Relaxed point defects in Ag2SnTeS2 (Imm2)

Each is one defect in a periodic cell, named by the atoms that it adds and removes. Nearby atoms may have rearranged, and its site needn't be the most stable one. Unless it was free, the lattice is the bulk crystal's, which may come from another functional.

One S vacancy (Ag16S15Sn8Te8, charge -2), loosely relaxed in r2SCAN:
47
Lattice="8.6273 0 -6.102 -8.6273 0 -6.102 0 12.4319 0" pbc="T T T"
Sn 0.021 0.46 -11.308
S 0.053 10.532 -10.5
Te -0.035 6.386 -10.411
Ag -2.09 10.009 -9.351
Ag 2.147 10.035 -9.242
Ag -2.826 2.292 -8.767
Sn 2.246 6.239 -8.759
Ag 2.888 2.319 -8.711
Sn -2.239 6.244 -8.7
S -6.388 8.353 -7.643
S -2.16 8.3 -7.464
Te -2.186 12.322 -7.527
Te 2.192 12.357 -7.471
S -2.039 4.19 -7.443
S 2.161 4.235 -7.378
S 2.281 8.261 -7.436
Te -6.586 12.344 -7.322
Te 6.638 12.318 -7.341
S 6.736 3.907 -7.155
S 6.7 8.211 -7.201
Ag -4.303 3.822 -6.374
Ag 4.418 3.932 -6.206
Ag -8.364 4.391 -6.112
Ag 0.092 8.375 -6.145
Ag 4.498 8.499 -6.072
Ag -8.326 8.705 -6.116
Ag -4.303 8.579 -6.049
Ag 0.096 4.101 -5.862
Sn -0.025 0.029 -5.681
Sn 4.418 12.387 -5.68
Sn -4.337 12.384 -5.65
Te -4.8 6.143 -4.896
S 4.186 2.038 -4.482
S -4.219 2.095 -4.517
S -0.125 10.366 -4.514
S -0.125 2.048 -4.418
Te 4.223 6.179 -4.398
S 4.265 10.39 -4.373
Te -0.286 6.298 -4.256
S -4.222 10.385 -4.326
Ag 1.993 10.241 -3.212
Ag 2.032 1.984 -3.086
Ag -2.124 9.927 -2.866
Ag -2.286 2.189 -2.839
Sn 1.98 6.222 -2.653
Sn -2.651 6.044 -2.207
S 2.142 4.049 -1.572

One Te vacancy (Ag16S16Sn8Te7, charge +2), loosely relaxed in r2SCAN:
47
Lattice="8.6273 0 -6.102 -8.6273 0 -6.102 0 12.4319 0" pbc="T T T"
Sn -0.006 0 -11.739
S 0.002 2.088 -10.524
S -0.008 10.344 -10.524
Ag -2.181 2.223 -9.229
Ag 2.188 2.242 -9.23
Ag -2.194 10.19 -9.232
Ag 2.176 10.212 -9.228
Sn -2.843 6.204 -7.987
Sn 2.842 6.228 -7.996
Te 2.128 0.009 -7.451
S -2.005 4.049 -7.456
S 2.02 4.067 -7.455
S -2.024 8.367 -7.457
S 1.999 8.386 -7.455
Te -6.456 12.427 -7.452
Te -2.136 12.423 -7.454
Te 6.449 0.005 -7.445
S -6.43 4.166 -7.409
S 6.426 4.165 -7.401
S -6.434 8.266 -7.397
S 6.422 8.264 -7.412
Ag -4.213 4.016 -6.183
Ag 4.217 3.971 -6.168
Ag -4.22 8.45 -6.166
Ag 4.207 8.414 -6.182
Ag 0.008 3.875 -5.948
Ag -0.015 8.556 -5.946
Sn -4.304 0.009 -5.639
Sn -0.004 0 -5.583
Sn 4.298 12.421 -5.641
S -4.298 2.114 -4.46
S 4.29 10.317 -4.46
S 4.294 2.078 -4.439
Te -0.006 6.214 -4.406
S -4.3 10.348 -4.442
S -0.008 2.02 -4.289
Te -4.342 6.225 -4.276
Te 4.349 6.201 -4.284
S -0.001 10.411 -4.289
Ag -2.206 2.296 -3.03
Ag 2.188 2.282 -3.028
Ag 2.198 10.131 -3.031
Ag -2.196 10.151 -3.026
Sn -2.098 6.21 -2.549
Sn 2.082 6.22 -2.547
Ag 0.003 3.567 -0.356
Ag -0.013 8.864 -0.356

One Te vacancy (Ag16S16Sn8Te7, charge -2), loosely relaxed in r2SCAN:
47
Lattice="8.6273 0 -6.102 -8.6273 0 -6.102 0 12.4319 0" pbc="T T T"
Sn -0.004 12.431 -11.709
S 0.001 2.076 -10.508
S -0.008 10.351 -10.51
Ag -2.134 2.394 -9.094
Ag 2.122 2.372 -9.075
Ag 2.123 10.035 -9.094
Ag -2.125 10.061 -9.069
Sn -1.676 6.228 -8.938
Sn 1.674 6.207 -8.94
Te -2.155 0.009 -7.404
Te 6.437 0.003 -7.419
S -6.407 4.177 -7.369
S 2.129 4.245 -7.432
S 6.403 4.182 -7.371
S -2.133 4.257 -7.438
S -6.408 8.247 -7.371
S -2.141 8.187 -7.429
S 2.126 8.174 -7.437
S 6.399 8.252 -7.368
Te -6.441 12.425 -7.416
Te 2.15 12.423 -7.407
Ag -0.002 3.944 -6.13
Ag -0.006 8.491 -6.135
Ag -4.198 4.033 -6.022
Ag 4.197 4.057 -6.015
Ag -4.208 8.376 -6.008
Ag 4.188 8.397 -6.015
Sn -0.002 0.001 -5.563
Sn 4.29 0.003 -5.541
Sn -4.293 12.43 -5.542
S -4.347 2.079 -4.352
S 4.339 2.086 -4.353
S -4.346 10.349 -4.351
S -0.002 2.072 -4.345
Te -4.372 6.202 -4.274
Te -0.002 6.218 -4.33
Te 4.359 6.224 -4.27
S -0.003 10.36 -4.346
S 4.343 10.353 -4.349
Ag -2.177 2.322 -3.019
Ag 2.17 2.315 -3.013
Ag -2.174 10.112 -3.015
Ag 2.172 10.106 -3.019
Sn -2.208 6.218 -2.581
Sn 2.201 6.211 -2.582
Ag -0.002 8.809 -0.35
Ag -0.004 3.618 -0.348

One Te vacancy (Ag16S16Sn8Te7, charge +1, atomic moments summing to 0.7 μB), loosely relaxed in r2SCAN:
47
Lattice="8.6273 0 -6.102 -8.6273 0 -6.102 0 12.4319 0" pbc="T T T"
Sn -0.004 0 -11.748
S 0.004 2.086 -10.547
S -0.01 10.345 -10.547
Ag -2.174 2.246 -9.229
Ag 2.181 2.262 -9.227
Ag -2.188 10.168 -9.227
Ag 2.168 10.187 -9.23
Sn -2.991 6.21 -7.843
Sn 2.985 6.221 -7.845
Te 2.123 0.007 -7.457
Te 6.44 0.004 -7.464
S -1.978 4.063 -7.481
S 1.984 4.069 -7.473
S -1.99 8.362 -7.472
S 1.972 8.369 -7.482
Te -6.449 12.425 -7.467
Te -2.13 12.425 -7.459
S -6.424 4.171 -7.419
S 6.421 4.174 -7.412
S -6.428 8.257 -7.412
S 6.417 8.259 -7.419
Ag -4.193 3.978 -6.158
Ag 4.187 8.452 -6.159
Ag 4.191 3.963 -6.149
Ag -4.197 8.465 -6.148
Ag 0.001 3.877 -5.955
Ag -0.005 8.553 -5.955
Sn -4.293 0.004 -5.642
Sn -0.004 -0.001 -5.583
Sn 4.285 12.426 -5.64
S -4.301 2.091 -4.444
S 4.302 2.076 -4.436
Te -0.004 6.216 -4.411
S 4.294 10.338 -4.443
S -4.308 10.354 -4.436
S -0.002 2.017 -4.289
Te -4.368 6.217 -4.298
Te 4.367 6.213 -4.301
S -0.005 10.413 -4.29
Ag -2.2 2.305 -3.032
Ag 2.195 2.293 -3.032
Ag -2.202 10.138 -3.03
Ag 2.193 10.124 -3.032
Sn -2.114 6.214 -2.582
Sn 2.106 6.217 -2.582
Ag 0.001 3.565 -0.387
Ag -0.009 8.866 -0.387

One Te vacancy (Ag16S16Sn8Te7, charge -1, atomic moments summing to 0.7 μB), loosely relaxed in r2SCAN:
47
Lattice="8.6273 0 -6.102 -8.6273 0 -6.102 0 12.4319 0" pbc="T T T"
Sn -0.003 -0.001 -11.703
S 0.002 2.091 -10.515
S -0.009 10.338 -10.516
Ag -2.135 2.369 -9.107
Ag 2.13 2.36 -9.089
Ag -2.134 10.073 -9.086
Ag 2.126 10.061 -9.107
Sn -1.695 6.223 -8.801
Sn 1.689 6.208 -8.801
Te -2.151 0.007 -7.42
Te 6.445 0.003 -7.43
S -6.406 4.173 -7.387
S -2.139 4.221 -7.418
S 2.142 4.218 -7.407
S 6.405 4.175 -7.388
S -2.15 8.212 -7.408
S 2.132 8.21 -7.418
S -6.411 8.255 -7.388
S 6.398 8.256 -7.387
Te -6.451 12.427 -7.431
Te 2.146 12.425 -7.422
Ag -0.001 3.945 -6.121
Ag -0.007 8.487 -6.123
Ag -4.223 4.021 -6.019
Ag 4.23 4.024 -6.014
Ag -4.237 8.408 -6.014
Ag 4.214 8.409 -6.016
Sn -4.298 0 -5.562
Sn -0.002 0 -5.57
Sn 4.291 12.43 -5.563
S -4.337 2.075 -4.359
S -0.002 2.07 -4.354
S 4.331 2.073 -4.359
S -4.338 10.357 -4.358
S -0.004 10.361 -4.355
S 4.332 10.356 -4.358
Te -4.437 6.213 -4.293
Te -0.002 6.216 -4.322
Te 4.428 6.216 -4.291
Ag -2.17 2.31 -3.027
Ag 2.164 2.304 -3.022
Ag -2.169 10.125 -3.021
Ag 2.164 10.12 -3.028
Sn -2.22 6.216 -2.577
Sn 2.213 6.214 -2.577
Ag -0.001 3.616 -0.365
Ag -0.006 8.813 -0.366

One Ag vacancy (Ag15S16Sn8Te8, charge -1), loosely relaxed in r2SCAN:
47
Lattice="8.6273 0 -6.102 -8.6273 0 -6.102 0 12.4319 0" pbc="T T T"
Ag -0.004 8.323 -12.079
Sn 0 0.017 -11.639
Te -0.004 5.935 -10.566
S 0.003 2.076 -10.474
S 0 10.32 -10.499
Ag -2.139 2.293 -9.165
Ag 2.144 2.292 -9.169
Ag -2.149 10.155 -9.153
Ag 2.151 10.16 -9.152
Sn -2.114 6.205 -8.694
Sn 2.109 6.205 -8.696
S -2.155 8.266 -7.451
S 2.151 8.267 -7.454
Te -6.483 0.01 -7.406
Te -2.166 0.006 -7.418
Te 2.167 0.007 -7.417
Te 6.484 0.009 -7.406
S -6.566 4.191 -7.359
S -2.166 4.163 -7.423
S 2.164 4.162 -7.426
S 6.565 4.196 -7.357
S -6.502 8.285 -7.437
S 6.495 8.289 -7.436
Ag -4.369 3.944 -6.139
Ag 0.001 3.945 -6.08
Ag 4.367 3.944 -6.144
Ag -4.335 8.505 -6.123
Ag -0.002 8.497 -6.101
Ag 4.326 8.501 -6.12
Sn -4.323 0.015 -5.585
Sn 0.001 0.02 -5.589
Sn 4.324 0.014 -5.584
S -4.289 2.084 -4.372
S 0.002 2.07 -4.352
S 4.296 2.084 -4.375
Te -4.324 6.23 -4.391
Te 0.002 6.238 -4.37
Te 4.32 6.227 -4.389
S -4.309 10.37 -4.379
S 0.001 10.377 -4.384
S 4.309 10.368 -4.378
Ag -2.154 2.354 -2.971
Ag 2.16 2.353 -2.977
Ag -2.149 10.169 -3.034
Ag 2.154 10.17 -3.03
Sn -2.168 6.194 -2.523
Sn 2.168 6.19 -2.523

One Sn vacancy (Ag16S16Sn7Te8, charge -4), loosely relaxed in r2SCAN:
47
Lattice="8.6273 0 -6.102 -8.6273 0 -6.102 0 12.4319 0" pbc="T T T"
Ag 0.016 3.737 -12.064
Ag -0.046 8.69 -12.062
S -0.006 1.854 -10.558
S 0.007 10.576 -10.557
Te -0.002 6.213 -10.456
Ag -1.969 2.291 -9.207
Ag 1.957 2.305 -9.214
Ag -1.952 10.127 -9.209
Ag 1.964 10.144 -9.196
Sn -2.142 6.218 -8.624
Sn 2.14 6.213 -8.625
S -6.552 4.116 -7.496
S 6.547 4.118 -7.487
S -6.558 8.312 -7.481
S 6.541 8.315 -7.501
Te 2.223 0.005 -7.436
S -2.214 4.155 -7.403
S 2.211 4.152 -7.4
S -2.215 8.279 -7.399
S 2.211 8.275 -7.402
Te -2.224 12.428 -7.437
Te 6.759 0.003 -7.217
Te -6.757 12.428 -7.217
Ag -4.418 3.87 -6.108
Ag -0.001 3.902 -6.117
Ag 4.417 3.888 -6.095
Ag -4.425 8.542 -6.094
Ag -0.002 8.53 -6.116
Ag 4.412 8.561 -6.103
Sn -0.001 0 -5.696
Sn 4.481 0.001 -5.676
Sn -4.484 12.428 -5.677
S -4.343 2.037 -4.371
S -0.005 2.031 -4.398
S 4.338 2.044 -4.368
Te -4.36 6.201 -4.389
Te 0 6.215 -4.397
Te 4.358 6.228 -4.387
S -4.343 10.387 -4.368
S 0.004 10.401 -4.398
S 4.343 10.393 -4.367
Ag 2.209 1.987 -2.952
Ag -2.212 10.447 -2.955
Ag -2.219 1.996 -2.949
Ag 2.218 10.429 -2.945
Sn -2.168 6.212 -2.545
Sn 2.165 6.219 -2.542

One Sn vacancy (Ag16S16Sn7Te8, charge -3, atomic moments summing to 0.7 μB), loosely relaxed in r2SCAN:
47
Lattice="8.6273 0 -6.102 -8.6273 0 -6.102 0 12.4319 0" pbc="T T T"
S 0.007 2.185 -10.503
Te -0.001 6.219 -10.458
S -0.01 10.243 -10.502
Ag -2.051 2.284 -9.217
Ag 2.057 2.295 -9.201
Ag -2.058 10.135 -9.196
Ag 2.046 10.146 -9.214
Sn -2.154 6.214 -8.608
Sn 2.148 6.216 -8.608
S -6.495 4.104 -7.514
S 6.481 4.113 -7.518
S -6.485 8.317 -7.518
S 6.488 8.327 -7.515
Te -2.213 0.001 -7.448
S -2.206 4.142 -7.401
S 2.203 4.148 -7.393
S -2.207 8.281 -7.391
S 2.201 8.286 -7.399
Te 2.21 12.43 -7.45
Te 6.768 0.013 -7.146
Te -6.77 12.416 -7.147
Ag -4.394 3.874 -6.079
Ag -0.002 3.913 -6.108
Ag 4.394 3.874 -6.065
Ag -0.001 8.519 -6.105
Ag -4.399 8.556 -6.063
Ag 4.389 8.556 -6.076
Sn -0.002 -0.001 -5.682
Sn 4.481 0.001 -5.694
Sn -4.484 12.429 -5.695
S -4.308 2.017 -4.364
S -0.002 2.035 -4.398
S 4.3 2.016 -4.355
Te -4.36 6.212 -4.394
Te -0.004 6.215 -4.382
Te 4.354 6.216 -4.393
S -4.305 10.415 -4.354
S -0.002 10.397 -4.396
S 4.306 10.413 -4.362
Ag -2.181 1.98 -2.951
Ag 2.178 10.449 -2.951
Ag 2.171 1.962 -2.937
Ag -2.175 10.47 -2.938
Sn -2.179 6.221 -2.557
Sn 2.173 6.209 -2.558
Ag -0.01 3.894 -0.021
Ag 0.005 8.542 -0.026

One interstitial S atom (Ag16S17Sn8Te8, charge -2), loosely relaxed in r2SCAN:
49
Lattice="8.6273 0 -6.102 -8.6273 0 -6.102 0 12.4319 0" pbc="T T T"
Sn 0.136 12.237 -11.643
S -1.149 10.286 -11.062
S -0.017 2.012 -10.588
S 2.033 11.1 -10.575
Te 0.063 6.144 -10.527
Ag 2.115 2.262 -9.296
Ag -2.069 2.25 -9.178
Ag -2.277 10.259 -8.852
Sn 2.182 6.112 -8.653
Sn -2.107 6.193 -8.708
Ag 2.262 10.014 -8.425
Te 6.463 0.265 -7.482
S 2.177 4.04 -7.454
S -2.112 4.147 -7.468
S -6.478 4.175 -7.51
S 6.455 4.161 -7.51
S -6.438 8.331 -7.476
Te -2.234 0.134 -7.398
S -2.154 8.203 -7.436
S 6.588 8.196 -7.43
Te 2.161 0.158 -7.299
S 2.246 8.002 -7.169
Ag -4.303 3.775 -6.266
Ag 0.033 3.952 -6.103
Ag 4.342 3.967 -6.113
Ag -4.369 8.393 -6.081
Ag -0.049 8.583 -6.13
Ag 4.532 8.64 -6.06
Ag -8.403 8.516 -5.975
Sn -0.089 0.026 -5.624
Sn 4.404 0.045 -5.604
Sn -4.593 12.159 -5.47
S -3.465 10.193 -4.659
S -4.385 1.977 -4.507
S -0.068 2.103 -4.389
S 4.385 2.13 -4.381
Te -4.346 6.075 -4.447
Te 0.009 6.253 -4.425
Te 4.341 6.26 -4.405
S 0.066 10.396 -4.407
S 4.195 10.436 -4.349
Ag -2.295 2.345 -3.206
Ag 2.159 2.374 -3.233
Ag 2.111 10.3 -2.965
Ag -1.929 10.298 -2.695
Sn -2.182 6.22 -2.629
Sn 2.164 6.258 -2.586
Te 2.132 0.201 -1.508
Ag -0.018 3.843 -0.114

One interstitial S atom (Ag16S17Sn8Te8, charge -1, atomic moments summing to 0.7 μB), loosely relaxed in r2SCAN:
49
Lattice="8.6273 0 -6.102 -8.6273 0 -6.102 0 12.4319 0" pbc="T T T"
Sn 0.137 12.199 -11.679
S -1.065 10.211 -11.039
S -0.027 1.965 -10.603
Te 0.083 6.122 -10.534
S 2.088 11.177 -10.517
Ag 2.087 2.263 -9.299
Ag -2.062 2.222 -9.174
Ag -2.236 10.279 -8.858
Sn -2.094 6.161 -8.727
Sn 2.191 6.114 -8.645
Ag 2.139 10.025 -8.376
Te 6.437 0.208 -7.456
S 2.181 4.034 -7.462
S -2.1 4.128 -7.471
S -6.474 4.187 -7.503
S 6.468 4.165 -7.485
S -2.108 8.19 -7.472
S 6.594 8.205 -7.453
S -6.402 8.332 -7.494
Te -2.247 0.117 -7.379
Te 2.134 0.177 -7.268
S 2.28 7.999 -7.154
Ag -4.294 3.831 -6.259
Ag -0.014 8.601 -6.151
Ag 0.043 3.973 -6.101
Ag 4.339 3.952 -6.115
Ag -4.294 8.354 -6.142
Ag -8.388 8.454 -6.036
Ag 4.577 8.658 -6.029
Sn -0.108 0.083 -5.601
Sn 4.381 0.054 -5.59
Sn -4.601 12.265 -5.503
S -3.576 10.199 -4.665
S -4.394 2.039 -4.497
S -0.092 2.142 -4.358
S 4.382 2.132 -4.365
Te -4.331 6.105 -4.433
Te 4.361 6.248 -4.426
Te 0.018 6.266 -4.433
S -0.02 10.401 -4.407
S 4.193 10.441 -4.323
Ag -2.314 2.331 -3.152
Ag 2.152 2.387 -3.22
Ag 2.063 10.275 -3.013
Ag -1.995 10.287 -2.755
Sn -2.154 6.204 -2.628
Sn 2.187 6.251 -2.605
Te 2.104 0.172 -1.516
Ag -0.002 3.815 -0.096

One interstitial Te atom (Ag16S16Sn8Te9, charge -2), loosely relaxed in r2SCAN:
49
Lattice="8.6273 0 -6.102 -8.6273 0 -6.102 0 12.4319 0" pbc="T T T"
Ag 0.151 8.544 -11.915
Sn -0.911 12.249 -10.815
Te 0.025 6.067 -10.433
S 0.089 2.052 -10.255
S -0.123 10.018 -9.884
Ag -2.15 2.383 -9.173
Ag 2.257 10.079 -9.086
Ag 2.162 2.088 -8.849
Ag -2.465 9.919 -8.803
Sn -2.153 6.155 -8.634
Sn 2.217 6.155 -8.636
S -6.533 8.492 -7.571
Te -2.47 0.017 -7.451
S -2.131 4.122 -7.369
S 2.263 4.139 -7.368
S 2.326 8.163 -7.359
S 6.652 8.258 -7.314
Te 2.306 12.272 -7.313
S -6.517 4.446 -7.212
S -2.351 8.024 -7.181
Ag 0.026 8.364 -6.442
Ag 4.508 3.848 -6.264
Ag 0.082 4.006 -6.158
Te -6.839 11.553 -6.217
Ag -4.278 3.922 -6.094
Ag 8.52 3.629 -6.039
Ag 4.498 8.437 -5.994
Ag -4.615 8.599 -5.918
Sn -0.093 12.335 -5.891
Sn 4.789 12.304 -5.65
Sn -4.344 12.375 -5.321
S -0.031 1.99 -4.69
S -0.229 10.226 -4.741
S 4.429 2.074 -4.526
Te 4.352 6.079 -4.376
Te 0.055 6.258 -4.415
S -4.439 2.133 -4.339
Te -4.264 6.216 -4.348
S 4.27 10.277 -4.33
S -4.113 10.297 -4.113
Ag 1.942 10.312 -3.457
Ag -2.151 2.331 -3.385
Ag -1.888 10.224 -2.783
Ag 3.029 2.758 -2.657
Sn 2.186 6.368 -2.559
Sn -2.065 6.261 -2.535
Te 1.308 0.562 -2.444
Te -1.657 0.228 -1.566
S -2.035 4.088 -1.495

One interstitial Te atom (Ag16S16Sn8Te9, charge -1, atomic moments summing to 0.7 μB), loosely relaxed in r2SCAN:
49
Lattice="8.6273 0 -6.102 -8.6273 0 -6.102 0 12.4319 0" pbc="T T T"
Ag 0.166 8.532 -12.034
Sn -0.537 12.307 -10.926
Te 0.035 6.139 -10.423
S 0.17 2.187 -10.316
S -0.113 9.984 -9.979
Ag -2.059 2.213 -9.138
Ag 2.236 10.007 -9.093
Ag 2.205 2.197 -8.858
Ag -2.398 9.922 -8.878
Sn -2.156 6.129 -8.635
Sn 2.203 6.147 -8.611
S -6.479 8.44 -7.574
S 6.575 4.119 -7.539
S -2.123 4.073 -7.41
Te 2.163 12.298 -7.399
Te -2.441 12.38 -7.45
S 2.227 4.158 -7.297
S -6.447 4.395 -7.255
S 2.267 8.163 -7.334
S 6.612 8.241 -7.305
S -2.359 8.035 -7.227
Ag -0.029 8.335 -6.377
Te -6.73 11.545 -6.343
Ag 4.478 3.904 -6.217
Ag 8.589 3.819 -6.078
Ag -4.238 3.925 -6.087
Ag 0.03 3.992 -6.099
Ag 4.444 8.455 -6.021
Ag -4.566 8.571 -5.893
Sn -0.148 12.296 -5.794
Sn 4.482 12.358 -5.731
Sn -4.311 12.383 -5.307
S -0.201 10.179 -4.655
S -0.137 1.976 -4.641
S 4.524 2.057 -4.532
Te 4.356 6.123 -4.387
Te 0.043 6.231 -4.381
S 4.319 10.346 -4.376
S -4.419 2.131 -4.323
Te -4.277 6.195 -4.328
S -4.131 10.3 -4.089
Ag 2.01 10.332 -3.412
Ag -2.189 2.34 -3.249
Ag -1.926 10.195 -2.788
Ag 3.059 2.696 -2.698
Sn 2.202 6.324 -2.57
Te 1.241 0.643 -2.491
Sn -2.085 6.256 -2.531
Te -1.911 0.152 -1.389

One interstitial Ag atom (Ag17S16Sn8Te8, charge +1), loosely relaxed in r2SCAN:
49
Lattice="8.6273 0 -6.102 -8.6273 0 -6.102 0 12.4319 0" pbc="T T T"
Ag -0.007 3.934 -12.155
Sn -0.002 0.011 -11.698
S -0.026 2.056 -10.457
Te -0.006 6.225 -10.469
S -0.131 10.348 -10.537
Ag 1.955 10.099 -9.292
Ag 2.14 2.324 -9.184
Ag -2.161 2.313 -9.105
Ag -2.184 10.157 -9.048
Sn 2.165 6.21 -8.659
Sn -2.14 6.211 -8.624
Ag 4.314 10.432 -7.868
Te -6.474 0.027 -7.406
Te -2.154 0.025 -7.412
Te 2.185 0.054 -7.4
Te 6.439 0.054 -7.403
S -6.488 4.162 -7.388
S -2.14 4.162 -7.387
S 2.137 4.154 -7.427
S 6.492 4.155 -7.424
S -6.489 8.271 -7.395
S -2.136 8.27 -7.393
S 2.222 8.296 -7.443
S 6.409 8.29 -7.439
Ag 4.315 3.936 -6.173
Ag -4.313 3.92 -6.116
Ag 0.012 3.932 -6.059
Ag -4.315 8.403 -6.115
Ag 0.046 8.465 -6.13
Ag 8.584 8.46 -6.129
Ag 4.311 8.454 -5.861
Sn -4.319 0.033 -5.595
Sn 0.005 0.012 -5.592
Sn 4.314 0.104 -5.479
S -4.316 2.081 -4.362
S 0.022 2.058 -4.355
Te -4.313 6.18 -4.381
Te 0.007 6.224 -4.371
S -4.313 10.338 -4.433
S 0.132 10.349 -4.432
S 4.312 2.186 -4.324
Te 4.316 6.139 -4.333
S 4.315 10.426 -4.308
Ag -1.95 10.08 -3.184
Ag -2.15 2.328 -3.079
Ag 2.153 2.314 -3.004
Ag 2.189 10.163 -2.944
Sn -2.161 6.206 -2.56
Sn 2.142 6.212 -2.523

One interstitial Sn atom (Ag16S16Sn9Te8, charge +2), loosely relaxed in r2SCAN:
49
Lattice="8.6273 0 -6.102 -8.6273 0 -6.102 0 12.4319 0" pbc="T T T"
Sn 0.007 0.104 -11.77
S -0.142 10.385 -10.61
S 0.041 2.1 -10.475
Te 0.068 6.116 -10.479
Sn 2.395 9.028 -10.345
Ag 2.187 2.209 -9.165
Ag -2.14 2.318 -9.217
Ag -2.206 10.202 -8.981
Sn -2.115 6.155 -8.683
Sn 2.192 5.99 -8.589
Ag 0.674 10.179 -8.195
S 2.222 8.182 -7.467
S -6.379 8.262 -7.45
Te -2.065 0.095 -7.43
Te 6.454 0.063 -7.45
S -6.411 4.115 -7.406
S -2.089 4.117 -7.437
S 6.494 4.143 -7.419
S -1.967 8.217 -7.446
S 6.484 8.249 -7.407
Te -6.443 12.398 -7.449
Te 2.172 12.405 -7.397
S 2.222 3.973 -7.348
Ag -4.13 8.477 -6.269
Ag -4.235 3.898 -6.148
Ag 0.033 3.898 -6.082
Ag 4.339 8.471 -6.084
Ag 4.402 3.875 -6.029
Ag 0.09 8.477 -5.943
Sn -4.273 0.07 -5.681
Sn 4.353 12.369 -5.57
Sn 0.041 0.06 -5.511
S -4.017 10.4 -4.477
S 4.326 1.998 -4.356
S -4.302 2.069 -4.388
Te -4.281 6.162 -4.362
Te 0.065 6.167 -4.362
Te 4.356 6.191 -4.395
S 4.378 10.302 -4.36
S 0.019 2.111 -4.299
S 0.06 10.387 -4.34
Ag -2.176 2.332 -3.075
Ag 2.228 10.144 -3.065
Ag 2.193 2.269 -3.027
Ag -1.987 10.173 -2.885
Sn -2.097 6.193 -2.538
Sn 2.225 6.152 -2.543
Ag 0.035 3.894 -0.068
Ag 0.033 8.37 -0.08

One interstitial Sn atom (Ag16S16Sn9Te8, charge +1, atomic moments summing to 0.7 μB), loosely relaxed in r2SCAN:
49
Lattice="8.6273 0 -6.102 -8.6273 0 -6.102 0 12.4319 0" pbc="T T T"
Sn -0.008 0.084 -11.768
S -0.165 10.38 -10.63
S 0.068 2.114 -10.528
Te 0.162 6.091 -10.452
Sn 2.436 8.836 -10.247
Ag -2.079 2.302 -9.231
Ag 2.179 2.237 -9.144
Ag -2.212 10.26 -8.986
Sn -2.033 6.173 -8.744
Sn 2.351 5.771 -8.45
Ag 0.683 10.206 -8.23
Te 6.444 0.083 -7.455
S -2.109 4.132 -7.487
S -1.905 8.242 -7.505
S 2.222 8.228 -7.52
S -6.379 8.253 -7.457
Te -6.45 12.395 -7.458
Te -2.08 0.109 -7.395
S -6.422 4.128 -7.427
S 6.44 4.207 -7.448
S 6.482 8.258 -7.414
Te 2.161 12.391 -7.384
S 2.109 3.724 -7.121
Ag -4.084 8.573 -6.377
Ag -4.243 3.95 -6.148
Ag 4.309 8.492 -6.124
Ag -0.12 3.907 -5.967
Ag 4.378 3.875 -5.994
Ag 0.141 8.472 -5.962
Sn -4.295 0.064 -5.645
Sn 4.348 12.36 -5.554
Sn 0.038 0.054 -5.509
Te -4.161 6.286 -4.535
S -4.05 10.393 -4.458
S -4.337 2.105 -4.41
Te 0.093 6.202 -4.358
Te 4.387 6.214 -4.407
S 4.361 10.291 -4.358
S 4.357 1.97 -4.314
S 0.039 10.385 -4.345
S -0.02 2.057 -4.227
Ag -2.24 2.369 -3.057
Ag 2.203 10.134 -3.062
Ag 2.202 2.275 -3.043
Ag -2.014 10.198 -2.876
Sn -2.132 6.244 -2.615
Sn 2.263 6.162 -2.569
Ag -0.008 3.953 -0.098
Ag 0.027 8.327 -0.056

S in place of one Ag atom (Ag15S17Sn8Te8, charge +1), loosely relaxed in r2SCAN:
48
Lattice="8.6273 0 -6.102 -8.6273 0 -6.102 0 12.4319 0" pbc="T T T"
Ag -0.019 8.368 -12.033
Sn 0.003 0.032 -11.53
S -0.003 10.319 -10.434
S 0.018 2.07 -10.333
Te 0.002 6.131 -10.277
Ag -2.166 2.295 -9.158
Ag 2.159 10.132 -9.153
Ag -2.114 10.184 -9.064
Ag 2.033 2.301 -8.911
Sn -2.163 6.266 -8.528
Sn 2.157 6.265 -8.523
S -6.598 8.305 -7.46
Te -2.193 0.044 -7.42
S -2.139 4.132 -7.401
S 2.243 8.343 -7.352
S 6.491 8.297 -7.378
Te 2.193 12.368 -7.407
Te 6.52 0.043 -7.342
S 2.362 4.201 -7.307
S -2.225 8.332 -7.343
Te -6.513 12.358 -7.344
Ag 0.103 3.924 -6.176
Ag -4.457 8.545 -6.169
Ag 0.018 8.625 -6.193
Ag 4.582 3.921 -6.094
Ag 4.369 8.484 -5.977
Sn -0.005 12.389 -5.66
Sn -4.314 12.365 -5.564
Sn 4.33 12.404 -5.563
Ag -3.684 3.831 -5.538
S 0.033 2.04 -4.471
Te -0.043 6.3 -4.55
S 4.326 2.074 -4.374
Te -4.435 6.266 -4.416
S -4.299 10.3 -4.351
S -0.04 10.382 -4.362
Te 4.343 6.158 -4.317
S 4.346 10.368 -4.297
S -4.462 1.928 -4.228
Ag -2.153 2.027 -3.272
Ag 2.175 1.967 -3.101
Ag 2.14 10.207 -3.086
Ag -2.168 10.241 -2.957
Sn -2.199 6.452 -2.764
Sn 2.038 6.329 -2.683
S -2.051 4.138 -1.761
S 1.556 4.055 -1.66
S -0.224 4.23 -0.682
